Relaxed crystal structures

W2B (I4/m), relaxed in r2SCAN:
{"group": "I4/m", "cell": {"a": 5.57, "c": 4.745}, "sites": [["W", "8h", 0.1768, 0.6639, 0], ["B", "4e", 0, 0, 0.2192]]}
